Relaxed structures from a DFT study of interstitial C at the coherent twin boundary on (112) in Ta (Im-3m)

They can include metastable forms and reference structures, such as a clean host or a free molecule. Learned potentials proposed many of the starting structures, and made any amorphous part.

A guest at one site (CTa156), relaxed in r2SCAN with the slip held:
157
Lattice="0 -9.348 0 8.5867 4.674 0 0 0 35.1495" pbc="T T T"
Ta 0.388 -6.731 0.508
Ta 3.539 -6.91 0.588
Ta 3.42 -2.373 0.628
Ta 6.205 -2.322 0.64
Ta 6.355 2.398 0.646
Ta 0.568 -2.257 0.663
C 1.934 -7.829 1.38
Ta 5.36 -4.678 1.982
Ta 2.466 -4.629 2.003
Ta 8.34 -4.557 1.971
Ta 5.418 0 2.017
Ta 8.169 0.084 2.03
Ta 2.7 -0.214 2.167
Ta 1.512 -7.008 3.331
Ta 1.474 -2.411 3.417
Ta 4.369 -2.399 3.384
Ta 7.231 -2.336 3.354
Ta 4.41 2.327 3.381
Ta 7.229 2.363 3.367
Ta 0.5 -4.696 4.748
Ta 3.368 -4.728 4.727
Ta 6.246 -4.692 4.701
Ta 0.542 -0.017 4.718
Ta 6.249 -0.039 4.738
Ta 3.423 -0.048 4.806
Ta 2.395 -7.051 6.097
Ta 2.393 -2.402 6.097
Ta 5.26 -2.399 6.091
Ta 8.121 -2.38 6.073
Ta 5.261 2.302 6.073
Ta 8.117 2.304 6.078
Ta 1.418 -4.724 7.4
Ta 4.276 -4.729 7.395
Ta 7.142 -4.717 7.373
Ta 4.295 -0.05 7.401
Ta 7.151 -0.051 7.386
Ta 1.424 -0.046 7.389
Ta 0.551 -7.056 8.783
Ta 3.416 -7.053 8.793
Ta 0.554 -2.377 8.789
Ta 3.41 -2.387 8.79
Ta 6.275 -2.385 8.785
Ta 6.284 2.299 8.781
Ta 2.012 -4.704 10.14
Ta 4.872 -4.706 10.138
Ta 7.734 -4.703 10.131
Ta 2.011 -0.028 10.138
Ta 4.873 -0.029 10.136
Ta 7.736 -0.031 10.129
Ta 0.02 -7.031 11.537
Ta 2.884 -7.028 11.542
Ta 0.021 -2.355 11.536
Ta 2.883 -2.355 11.541
Ta 5.745 -2.357 11.538
Ta 5.746 2.319 11.534
Ta 0.971 -4.684 12.843
Ta 3.834 -4.683 12.844
Ta 6.697 -4.685 12.841
Ta 0.972 -0.01 12.842
Ta 3.835 -0.009 12.841
Ta 6.696 -0.01 12.838
Ta 1.939 -7.013 14.194
Ta 1.938 -2.34 14.194
Ta 4.801 -2.34 14.193
Ta 7.663 -2.34 14.191
Ta 4.802 2.335 14.193
Ta 7.664 2.334 14.191
Ta 0.038 -4.672 15.54
Ta 2.9 -4.672 15.541
Ta 5.763 -4.672 15.54
Ta 0.038 0.002 15.539
Ta 2.901 0.003 15.54
Ta 5.763 0.002 15.539
Ta 0.991 -7.005 16.887
Ta 3.853 -7.005 16.887
Ta 0.99 -2.331 16.887
Ta 3.853 -2.331 16.888
Ta 6.715 -2.331 16.887
Ta 6.715 2.343 16.886
Ta 1.937 -4.665 18.236
Ta 4.799 -4.665 18.235
Ta 7.662 -4.665 18.235
Ta 1.937 0.009 18.235
Ta 4.799 0.009 18.235
Ta 7.662 0.009 18.235
Ta 0.021 -7 19.582
Ta 2.883 -7.001 19.583
Ta 0.021 -2.327 19.582
Ta 2.884 -2.326 19.583
Ta 5.746 -2.327 19.582
Ta 5.745 2.347 19.582
Ta 0.97 -4.663 20.929
Ta 3.833 -4.663 20.93
Ta 6.695 -4.663 20.929
Ta 0.97 0.011 20.929
Ta 3.833 0.011 20.93
Ta 6.695 0.011 20.929
Ta 1.921 -7.001 22.277
Ta 1.92 -2.326 22.277
Ta 4.783 -2.326 22.276
Ta 7.646 -2.327 22.276
Ta 4.783 2.347 22.276
Ta 7.645 2.347 22.276
Ta 0.017 -4.664 23.628
Ta 2.879 -4.665 23.628
Ta 5.74 -4.666 23.627
Ta 0.017 0.008 23.627
Ta 2.879 0.008 23.629
Ta 5.741 0.008 23.627
Ta 0.96 -7.007 24.937
Ta 3.823 -7.006 24.936
Ta 0.961 -2.332 24.936
Ta 3.824 -2.333 24.936
Ta 6.686 -2.332 24.935
Ta 6.685 2.342 24.935
Ta 1.8 -4.673 26.33
Ta 4.662 -4.677 26.33
Ta 7.523 -4.677 26.331
Ta 1.797 -0.002 26.333
Ta 4.658 -0.002 26.33
Ta 7.523 -0.001 26.331
Ta 0.329 -7.021 27.675
Ta 3.189 -7.025 27.68
Ta 0.325 -2.343 27.676
Ta 3.19 -2.347 27.678
Ta 6.054 -2.349 27.673
Ta 6.05 2.326 27.675
Ta 2.337 -4.683 29.079
Ta 5.198 -4.688 29.08
Ta 8.06 -4.684 29.089
Ta 2.331 -0.012 29.088
Ta 5.195 -0.017 29.075
Ta 8.061 -0.006 29.082
Ta 1.4 -7.016 30.384
Ta 1.385 -2.333 30.389
Ta 4.247 -2.345 30.382
Ta 7.117 -2.339 30.373
Ta 4.265 2.321 30.386
Ta 7.118 2.332 30.385
Ta 3.319 -4.664 31.72
Ta 6.19 -4.674 31.736
Ta 0.444 -4.645 31.719
Ta 3.304 0.011 31.749
Ta 6.156 0.002 31.721
Ta 0.463 0.019 31.765
Ta 8.097 -2.286 33.014
Ta 2.41 -6.954 33.065
Ta 2.376 -2.294 33.089
Ta 5.234 -2.319 33.065
Ta 5.275 2.357 33.094
Ta 8.11 2.383 33.088
Ta 1.472 -4.553 34.391
Ta 4.369 -4.602 34.396
Ta 7.242 -4.596 34.442
Ta 4.356 0.01 34.438
Ta 7.168 0.05 34.42
Ta 1.529 0.149 34.576
